Relaxed surfaces of DyCo4B4 (P42/nmc)

Miller indices refer to the conventional cell with roughly a = 5.0 Å, c = 7.0 Å. A slab's termination, or an adsorbate's site, needn't be the most stable one. Unless it was free, the lattice is the bulk crystal's, which may come from another functional.

A (001) slab (32 B, 32 Co and 8 Dy atoms), relaxed in RPBE with the first 36 atoms held:
72
Lattice="7.1227 0 0 0 7.1227 0 0 0 28.4303" pbc="T T F"
Dy 1.781 0 11.182
Dy 5.342 3.561 11.182
Co 4.466 0.876 12.14
Co 2.657 2.685 12.14
Co 0.904 4.438 12.14
Co 6.218 6.246 12.14
B 6.499 1.157 12.303
B 0.624 2.404 12.303
B 2.938 4.718 12.303
B 4.185 5.966 12.303
B 2.938 1.157 13.573
B 4.185 2.404 13.573
B 6.499 4.718 13.573
B 0.624 5.966 13.573
Co 0.904 0.876 13.736
Co 6.218 2.685 13.736
Co 4.466 4.438 13.736
Co 2.657 6.246 13.736
Dy 5.342 0 14.694
Dy 1.781 3.561 14.694
Co 2.657 0.876 15.652
Co 4.466 2.685 15.652
Co 6.218 4.438 15.652
Co 0.904 6.246 15.652
B 0.624 1.157 15.815
B 6.499 2.404 15.815
B 4.185 4.718 15.815
B 2.938 5.966 15.815
B 4.185 1.157 17.085
B 2.938 2.404 17.085
B 0.624 4.718 17.085
B 6.499 5.966 17.085
Co 6.218 0.876 17.248
Co 0.904 2.685 17.248
Co 2.657 4.438 17.248
Co 4.466 6.246 17.248
Dy 5.342 0 7.783
Dy 1.781 3.561 7.783
B 0.611 1.17 8.674
B 6.512 2.392 8.674
B 4.172 4.731 8.674
B 2.95 5.953 8.674
Co 2.642 0.861 8.756
Co 4.481 2.7 8.756
Co 6.203 4.422 8.756
Co 0.92 6.262 8.756
B 4.197 1.145 10.072
B 2.926 2.416 10.072
B 0.636 4.706 10.072
B 6.487 5.978 10.072
Co 6.219 0.877 10.219
Co 0.903 2.684 10.219
Co 2.658 4.439 10.219
Co 4.465 6.245 10.219
Dy 1.781 0 18.183
Dy 5.342 3.561 18.183
Co 4.486 0.856 19.208
Co 2.636 2.706 19.208
Co 0.925 4.417 19.208
Co 6.198 6.267 19.208
B 6.496 1.154 19.252
B 0.627 2.407 19.252
B 2.935 4.715 19.252
B 4.188 5.969 19.252
B 2.903 1.123 20.455
B 4.219 2.439 20.455
B 6.465 4.684 20.455
B 0.658 6 20.455
Co 0.9 0.881 20.579
Co 6.223 2.681 20.579
Co 4.461 4.442 20.579
Co 2.661 6.242 20.579

A (001) slab with H added as an adsorbate (32 B, 32 Co, 8 Dy and 1 H atoms), relaxed in RPBE with the first 54 atoms held:
73
Lattice="7.1227 0 0 0 7.1227 0 0 0 28.4303" pbc="T T F"
Co 0.9 0.881 6.602
Co 6.223 2.681 6.602
Co 4.461 4.442 6.602
Co 2.661 6.242 6.602
B 2.903 1.123 6.725
B 4.219 2.439 6.725
B 6.465 4.684 6.725
B 0.658 6 6.725
B 6.496 1.154 7.929
B 0.627 2.407 7.929
B 2.935 4.715 7.929
B 4.188 5.969 7.929
Co 4.486 0.856 7.972
Co 2.636 2.706 7.972
Co 0.925 4.417 7.972
Co 6.198 6.267 7.972
Dy 1.781 0 8.997
Dy 5.342 3.561 8.997
Co 6.218 0.876 9.932
Co 0.904 2.685 9.932
Co 2.657 4.438 9.932
Co 4.466 6.246 9.932
B 4.185 1.157 10.095
B 2.938 2.404 10.095
B 0.624 4.718 10.095
B 6.499 5.966 10.095
B 0.624 1.157 11.366
B 6.499 2.404 11.366
B 4.185 4.718 11.366
B 2.938 5.966 11.366
Co 2.657 0.876 11.529
Co 4.466 2.685 11.529
Co 6.218 4.438 11.529
Co 0.904 6.246 11.529
Dy 5.342 0 12.486
Dy 1.781 3.561 12.486
Co 0.904 0.876 13.444
Co 6.218 2.685 13.444
Co 4.466 4.438 13.444
Co 2.657 6.246 13.444
B 2.938 1.157 13.607
B 4.185 2.404 13.607
B 6.499 4.718 13.607
B 0.624 5.966 13.607
B 6.499 1.157 14.878
B 0.624 2.404 14.878
B 2.938 4.718 14.878
B 4.185 5.966 14.878
Co 4.466 0.876 15.041
Co 2.657 2.685 15.041
Co 0.904 4.438 15.041
Co 6.218 6.246 15.041
Dy 1.781 0 15.998
Dy 5.342 3.561 15.998
Co 6.223 0.872 16.969
Co 0.899 2.689 16.969
Co 2.653 4.443 16.969
Co 4.47 6.241 16.969
B 4.197 1.145 17.097
B 2.925 2.417 17.097
B 0.633 4.709 17.095
B 6.49 5.975 17.095
Co 2.634 0.853 18.408
Co 4.489 2.708 18.408
B 0.61 1.172 18.511
B 6.513 2.39 18.511
Co 6.217 4.437 18.494
B 4.17 4.732 18.511
B 2.952 5.952 18.511
Co 0.905 6.247 18.494
Dy 5.305 0.037 19.398
Dy 1.817 3.525 19.398
H 0 5.342 19.607

A (001) slab with H added as an adsorbate (32 B, 32 Co, 8 Dy and 1 H atoms), relaxed in RPBE with the first 54 atoms held:
73
Lattice="7.1227 0 0 0 7.1227 0 0 0 28.4303" pbc="T T F"
Dy 5.342 0 6.533
Dy 1.781 3.561 6.533
B 0.611 1.17 7.424
B 6.512 2.392 7.424
B 4.172 4.731 7.424
B 2.95 5.953 7.424
Co 2.642 0.861 7.506
Co 4.481 2.7 7.506
Co 6.203 4.422 7.506
Co 0.92 6.262 7.506
B 4.197 1.145 8.822
B 2.926 2.416 8.822
B 0.636 4.706 8.822
B 6.487 5.978 8.822
Co 6.219 0.877 8.969
Co 0.903 2.684 8.969
Co 2.658 4.439 8.969
Co 4.465 6.245 8.969
Dy 1.781 0 9.932
Dy 5.342 3.561 9.932
Co 4.466 0.876 10.89
Co 2.657 2.685 10.89
Co 0.904 4.438 10.89
Co 6.218 6.246 10.89
B 6.499 1.157 11.053
B 0.624 2.404 11.053
B 2.938 4.718 11.053
B 4.185 5.966 11.053
B 2.938 1.157 12.323
B 4.185 2.404 12.323
B 6.499 4.718 12.323
B 0.624 5.966 12.323
Co 0.904 0.876 12.486
Co 6.218 2.685 12.486
Co 4.466 4.438 12.486
Co 2.657 6.246 12.486
Dy 5.342 0 13.444
Dy 1.781 3.561 13.444
Co 2.657 0.876 14.402
Co 4.466 2.685 14.402
Co 6.218 4.438 14.402
Co 0.904 6.246 14.402
B 0.624 1.157 14.565
B 6.499 2.404 14.565
B 4.185 4.718 14.565
B 2.938 5.966 14.565
B 4.185 1.157 15.835
B 2.938 2.404 15.835
B 0.624 4.718 15.835
B 6.499 5.966 15.835
Co 6.218 0.876 15.998
Co 0.904 2.685 15.998
Co 2.657 4.438 15.998
Co 4.466 6.246 15.998
Dy 1.78 0 16.925
Dy 5.342 3.561 16.925
Co 4.477 0.849 17.937
Co 2.645 2.712 17.937
Co 0.931 4.426 17.937
Co 6.191 6.258 17.937
B 6.491 1.149 18.039
B 0.631 2.412 18.039
B 2.936 4.717 18.005
B 4.186 5.967 18.005
B 2.891 1.133 19.199
B 4.231 2.428 19.199
B 6.475 4.672 19.199
B 0.648 6.012 19.199
Co 4.483 4.42 19.309
Co 2.64 6.264 19.309
Co 0.886 0.894 19.417
Co 6.236 2.667 19.417
H 7.119 1.777 20.484

A (001) slab with CH3 added as an adsorbate (32 B, 1 C, 32 Co, 8 Dy and 3 H atoms), relaxed in RPBE with the first 54 atoms held:
76
Lattice="7.1227 0 0 0 7.1227 0 0 0 28.4303" pbc="T T F"
Dy 5.342 0 6.533
Dy 1.781 3.561 6.533
B 0.611 1.17 7.424
B 6.512 2.392 7.424
B 4.172 4.731 7.424
B 2.95 5.953 7.424
Co 2.642 0.861 7.506
Co 4.481 2.7 7.506
Co 6.203 4.422 7.506
Co 0.92 6.262 7.506
B 4.197 1.145 8.822
B 2.926 2.416 8.822
B 0.636 4.706 8.822
B 6.487 5.978 8.822
Co 6.219 0.877 8.969
Co 0.903 2.684 8.969
Co 2.658 4.439 8.969
Co 4.465 6.245 8.969
Dy 1.781 0 9.932
Dy 5.342 3.561 9.932
Co 4.466 0.876 10.89
Co 2.657 2.685 10.89
Co 0.904 4.438 10.89
Co 6.218 6.246 10.89
B 6.499 1.157 11.053
B 0.624 2.404 11.053
B 2.938 4.718 11.053
B 4.185 5.966 11.053
B 2.938 1.157 12.323
B 4.185 2.404 12.323
B 6.499 4.718 12.323
B 0.624 5.966 12.323
Co 0.904 0.876 12.486
Co 6.218 2.685 12.486
Co 4.466 4.438 12.486
Co 2.657 6.246 12.486
Dy 5.342 0 13.444
Dy 1.781 3.561 13.444
Co 2.657 0.876 14.402
Co 4.466 2.685 14.402
Co 6.218 4.438 14.402
Co 0.904 6.246 14.402
B 0.624 1.157 14.565
B 6.499 2.404 14.565
B 4.185 4.718 14.565
B 2.938 5.966 14.565
B 4.185 1.157 15.835
B 2.938 2.404 15.835
B 0.624 4.718 15.835
B 6.499 5.966 15.835
Co 6.218 0.876 15.998
Co 0.904 2.685 15.998
Co 2.657 4.438 15.998
Co 4.466 6.246 15.998
Dy 5.326 3.565 16.93
Dy 1.766 7.11 16.944
Co 0.902 4.433 17.919
Co 4.486 0.846 17.956
B 6.484 1.172 17.992
B 0.608 2.439 17.994
Co 2.627 2.732 17.955
B 2.919 4.735 18.019
B 4.212 5.957 18.021
Co 6.225 6.279 18.031
B 2.916 1.166 19.189
B 4.218 2.437 19.205
B 6.42 4.633 19.157
Co 0.92 0.944 19.267
Co 6.203 2.663 19.336
Co 4.446 4.421 19.344
B 0.696 5.933 19.407
Co 2.746 6.308 19.361
C 1.205 5.748 20.968
H 2.334 5.839 21.139
H 0.994 4.733 21.332
H 0.767 6.479 21.664

A (001) slab with CH3 added as an adsorbate (32 B, 1 C, 32 Co, 8 Dy and 3 H atoms), relaxed in RPBE with the first 54 atoms held:
76
Lattice="7.1227 0 0 0 7.1227 0 0 0 28.4303" pbc="T T F"
Dy 5.342 0 6.533
Dy 1.781 3.561 6.533
B 0.611 1.17 7.424
B 6.512 2.392 7.424
B 4.172 4.731 7.424
B 2.95 5.953 7.424
Co 2.642 0.861 7.506
Co 4.481 2.7 7.506
Co 6.203 4.422 7.506
Co 0.92 6.262 7.506
B 4.197 1.145 8.822
B 2.926 2.416 8.822
B 0.636 4.706 8.822
B 6.487 5.978 8.822
Co 6.219 0.877 8.969
Co 0.903 2.684 8.969
Co 2.658 4.439 8.969
Co 4.465 6.245 8.969
Dy 1.781 0 9.932
Dy 5.342 3.561 9.932
Co 4.466 0.876 10.89
Co 2.657 2.685 10.89
Co 0.904 4.438 10.89
Co 6.218 6.246 10.89
B 6.499 1.157 11.053
B 0.624 2.404 11.053
B 2.938 4.718 11.053
B 4.185 5.966 11.053
B 2.938 1.157 12.323
B 4.185 2.404 12.323
B 6.499 4.718 12.323
B 0.624 5.966 12.323
Co 0.904 0.876 12.486
Co 6.218 2.685 12.486
Co 4.466 4.438 12.486
Co 2.657 6.246 12.486
Dy 5.342 0 13.444
Dy 1.781 3.561 13.444
Co 2.657 0.876 14.402
Co 4.466 2.685 14.402
Co 6.218 4.438 14.402
Co 0.904 6.246 14.402
B 0.624 1.157 14.565
B 6.499 2.404 14.565
B 4.185 4.718 14.565
B 2.938 5.966 14.565
B 4.185 1.157 15.835
B 2.938 2.404 15.835
B 0.624 4.718 15.835
B 6.499 5.966 15.835
Co 6.218 0.876 15.998
Co 0.904 2.685 15.998
Co 2.657 4.438 15.998
Co 4.466 6.246 15.998
Dy 1.779 0.001 16.918
Dy 5.331 3.571 16.932
Co 4.498 0.872 17.933
Co 2.622 2.689 17.948
Co 0.906 4.404 17.931
Co 6.214 6.281 17.949
B 6.497 1.159 18.002
B 0.621 2.403 18.001
B 2.937 4.709 18.049
B 4.193 5.964 18.049
B 2.921 1.096 19.194
B 4.211 2.455 19.185
B 6.45 4.693 19.185
B 0.691 5.984 19.19
Co 0.934 0.848 19.295
Co 6.203 2.703 19.302
Co 4.434 4.472 19.473
Co 2.695 6.213 19.464
C 3.466 5.371 21.154
H 4.289 4.597 21.322
H 2.576 4.943 21.634
H 3.819 6.266 21.685

A (001) slab with CH3 added as an adsorbate (32 B, 1 C, 32 Co, 8 Dy and 3 H atoms), relaxed in RPBE with the first 54 atoms held:
76
Lattice="7.1227 0 0 0 7.1227 0 0 0 28.4303" pbc="T T F"
Dy 5.342 0 6.533
Dy 1.781 3.561 6.533
B 0.611 1.17 7.424
B 6.512 2.392 7.424
B 4.172 4.731 7.424
B 2.95 5.953 7.424
Co 2.642 0.861 7.506
Co 4.481 2.7 7.506
Co 6.203 4.422 7.506
Co 0.92 6.262 7.506
B 4.197 1.145 8.822
B 2.926 2.416 8.822
B 0.636 4.706 8.822
B 6.487 5.978 8.822
Co 6.219 0.877 8.969
Co 0.903 2.684 8.969
Co 2.658 4.439 8.969
Co 4.465 6.245 8.969
Dy 1.781 0 9.932
Dy 5.342 3.561 9.932
Co 4.466 0.876 10.89
Co 2.657 2.685 10.89
Co 0.904 4.438 10.89
Co 6.218 6.246 10.89
B 6.499 1.157 11.053
B 0.624 2.404 11.053
B 2.938 4.718 11.053
B 4.185 5.966 11.053
B 2.938 1.157 12.323
B 4.185 2.404 12.323
B 6.499 4.718 12.323
B 0.624 5.966 12.323
Co 0.904 0.876 12.486
Co 6.218 2.685 12.486
Co 4.466 4.438 12.486
Co 2.657 6.246 12.486
Dy 5.342 0 13.444
Dy 1.781 3.561 13.444
Co 2.657 0.876 14.402
Co 4.466 2.685 14.402
Co 6.218 4.438 14.402
Co 0.904 6.246 14.402
B 0.624 1.157 14.565
B 6.499 2.404 14.565
B 4.185 4.718 14.565
B 2.938 5.966 14.565
B 4.185 1.157 15.835
B 2.938 2.404 15.835
B 0.624 4.718 15.835
B 6.499 5.966 15.835
Co 6.218 0.876 15.998
Co 0.904 2.685 15.998
Co 2.657 4.438 15.998
Co 4.466 6.246 15.998
Dy 1.79 0.01 16.939
Dy 5.35 3.57 16.933
Co 4.47 0.865 17.96
B 6.48 1.174 18.004
B 0.629 2.41 18.012
Co 2.644 2.689 17.964
Co 0.94 4.408 17.959
B 2.954 4.7 18.005
B 4.188 5.973 18.014
Co 6.187 6.282 17.959
B 4.263 2.481 19.158
B 6.463 4.683 19.213
B 0.615 5.959 19.194
Co 0.828 0.834 19.312
B 2.908 1.123 19.333
Co 6.234 2.701 19.342
Co 4.481 4.454 19.342
Co 2.611 6.168 19.317
C 2.596 0.785 20.933
H 1.567 1.021 21.304
H 2.812 6.86 21.274
H 3.272 1.42 21.525

A (001) slab with CH3 added as an adsorbate (32 B, 1 C, 32 Co, 8 Dy and 3 H atoms), relaxed in RPBE with the first 54 atoms held:
76
Lattice="7.1227 0 0 0 7.1227 0 0 0 28.4303" pbc="T T F"
Co 0.9 0.881 6.602
Co 6.223 2.681 6.602
Co 4.461 4.442 6.602
Co 2.661 6.242 6.602
B 2.903 1.123 6.725
B 4.219 2.439 6.725
B 6.465 4.684 6.725
B 0.658 6 6.725
B 6.496 1.154 7.929
B 0.627 2.407 7.929
B 2.935 4.715 7.929
B 4.188 5.969 7.929
Co 4.486 0.856 7.972
Co 2.636 2.706 7.972
Co 0.925 4.417 7.972
Co 6.198 6.267 7.972
Dy 1.781 0 8.997
Dy 5.342 3.561 8.997
Co 6.218 0.876 9.932
Co 0.904 2.685 9.932
Co 2.657 4.438 9.932
Co 4.466 6.246 9.932
B 4.185 1.157 10.095
B 2.938 2.404 10.095
B 0.624 4.718 10.095
B 6.499 5.966 10.095
B 0.624 1.157 11.366
B 6.499 2.404 11.366
B 4.185 4.718 11.366
B 2.938 5.966 11.366
Co 2.657 0.876 11.529
Co 4.466 2.685 11.529
Co 6.218 4.438 11.529
Co 0.904 6.246 11.529
Dy 5.342 0 12.486
Dy 1.781 3.561 12.486
Co 0.904 0.876 13.444
Co 6.218 2.685 13.444
Co 4.466 4.438 13.444
Co 2.657 6.246 13.444
B 2.938 1.157 13.607
B 4.185 2.404 13.607
B 6.499 4.718 13.607
B 0.624 5.966 13.607
B 6.499 1.157 14.878
B 0.624 2.404 14.878
B 2.938 4.718 14.878
B 4.185 5.966 14.878
Co 4.466 0.876 15.041
Co 2.657 2.685 15.041
Co 0.904 4.438 15.041
Co 6.218 6.246 15.041
Dy 1.781 0 15.998
Dy 5.342 3.561 15.998
Co 6.216 0.874 16.948
Co 0.91 2.69 16.947
Co 2.651 4.432 16.947
Co 4.468 6.248 16.949
B 4.197 1.145 17.102
B 2.923 2.419 17.109
B 0.639 4.703 17.109
B 6.487 5.977 17.101
Co 2.647 0.859 18.408
Co 4.483 2.695 18.408
Co 6.199 4.429 18.408
Co 0.913 6.265 18.408
B 0.615 1.171 18.467
B 6.512 2.396 18.467
B 4.17 4.727 18.468
B 2.945 5.952 18.468
Dy 5.342 0.001 19.425
Dy 1.776 3.563 19.646
C 1.741 3.566 22.052
H 1.546 2.561 22.474
H 2.693 3.909 22.498
H 0.953 4.229 22.458
